Relaxed structures from a DFT study of Ge on Al's site in InAl7N8 (Cm)

They can include metastable forms and reference structures, such as a clean host or a free molecule. Learned potentials proposed many of the starting structures, and made any amorphous part.

A periodic cell (Al27GeIn4N32, charge -3), relaxed in DD-RSH-CAM:
64
Lattice="-5.0701 6.3149 5.4776 5.0701 6.3149 -5.4776 -5.1002 6.3149 -5.4806" pbc="T T T"
Al 0.004 11.083 -8.227
N -0.716 9.483 -7.483
Al -2.601 9.449 -7.333
Al -2.646 12.595 -7.275
Al -2.834 15.845 -7.299
N -0.829 12.351 -7.134
N 1.935 6.29 -5.45
N -3.166 9.432 -5.459
In -0.007 9.514 -5.535
N 2.091 9.476 -5.489
In -5.034 6.355 -5.377
Al -5.144 9.449 -5.405
N -3.05 12.613 -5.416
Al -0.097 12.598 -5.431
N -3.246 15.742 -5.391
Al -5.139 15.816 -5.399
Al -2.407 7.845 -4.581
N -0.531 7.75 -4.62
Al 2.453 7.898 -4.471
N -5.767 10.947 -4.475
Al -2.59 11.026 -4.511
Al -2.562 14.195 -4.516
N -5.788 14.324 -4.48
N -5.79 17.27 -4.461
N -5.863 8.045 -4.429
N -0.732 11.133 -4.435
Al -0.006 4.669 -2.767
N -2.336 7.982 -2.754
Al -5.086 14.272 -2.752
N -3.112 4.644 -2.747
N 1.874 4.7 -2.722
Ge -4.883 7.491 -2.683
Al -0.289 7.871 -2.749
N 1.794 7.867 -2.68
N -3.205 11.032 -2.693
Al -5.15 11.107 -2.718
Al -0.058 11.131 -2.711
N -3.17 14.215 -2.709
N -0.645 6.183 -1.952
Al -2.548 6.301 -1.935
Al -7.509 12.515 -1.858
N -5.608 12.748 -1.872
N -0.717 12.66 -1.892
Al -2.472 3.131 -1.827
N -0.563 3.108 -1.791
Al -2.4 9.512 -1.802
Al -2.598 12.634 -1.802
N -0.475 9.589 -1.742
N -6.249 10.15 -1.718
In -5.07 9.278 -0.321
N -3.175 6.31 -0.041
In -0.031 6.323 -0.004
N -2.958 9.469 -0.004
Al -5.07 12.546 -0.018
N -7.982 12.583 -0.038
Al -2.555 4.734 0.923
Al -2.563 7.89 0.93
Al -7.516 10.982 0.887
N -5.757 7.772 1.016
Al -2.56 11.03 0.958
N -5.653 11.059 0.974
N -3.297 4.822 2.644
N -3.161 7.851 2.748
Al -5.073 7.859 2.755
